Relaxed crystal structures

CaTi4O9 (P4/n), relaxed in r2SCAN:
{"group": "P4/n", "origin": 2, "cell": {"a": 8.44, "c": 4.784}, "sites": [["Ca", "2c", 0.25, 0.25, 0.3318], ["Ti", "8g", 0.0384, 0.657, 0.1445], ["O", "2a", 0.25, 0.75, 0], ["O", "8g", -0.0028, 0.3235, 0.515], ["O", "8g", 0.0434, 0.1452, 0.0067]]}

SnGe4O9 (C2), relaxed in r2SCAN:
{"group": "C2", "cell": {"a": 7.385, "b": 11.504, "c": 4.645, "beta": 114.76}, "sites": [["Sn", "2a", 0, 0, 0], ["Ge", "2a", 0, 0.708, 0], ["Ge", "2b", 0, 0.5318, 0.5], ["Ge", "4c", 0.2198, 0.3108, 0.3185], ["O", "2a", 0, 0.2709, 0], ["O", "4c", 0.1059, 0.8385, 0.8445], ["O", "4c", 0.1307, 0.5981, 0.8642], ["O", "4c", 0.1983, 0.4434, 0.4966], ["O", "4c", 0.22, 0.7045, 0.3933]]}

BaGe4O9 (P321), relaxed in r2SCAN:
{"group": "P321", "cell": {"a": 11.649, "c": 4.755}, "sites": [["Ba", "3e", 0.332, 0, 0], ["Ge", "1a", 0, 0, 0], ["Ge", "2d", "1/3", "2/3", 0.1011], ["Ge", "3f", 0.821, 0, 0.5], ["Ge", "6g", 0.1498, 0.6625, 0.5916], ["O", "3f", 0.5179, 0, 0.5], ["O", "6g", 0.0636, 0.1518, 0.2352], ["O", "6g", 0.1115, 0.7868, 0.6916], ["O", "6g", 0.182, 0.5885, 0.8752], ["O", "6g", 0.2502, 0.5137, 0.3256]]}
